Relaxed structures: bilayer SbI3

The layers stand free in vacuum.

One layer alone (6 I and 2 Sb atoms), relaxed in r2SCAN+rVV10:
8
Lattice="7.4261 0 0 -3.7131 6.4312 0 0 0 25.92" pbc="T T F"
I 1.261 2.187 14.642
I -2.45 4.246 14.642
I 1.189 6.43 14.642
Sb 3.713 2.144 16.426
Sb 0 4.287 16.422
I 2.522 0.001 18.202
I 6.164 2.183 18.202
I 2.453 4.247 18.202
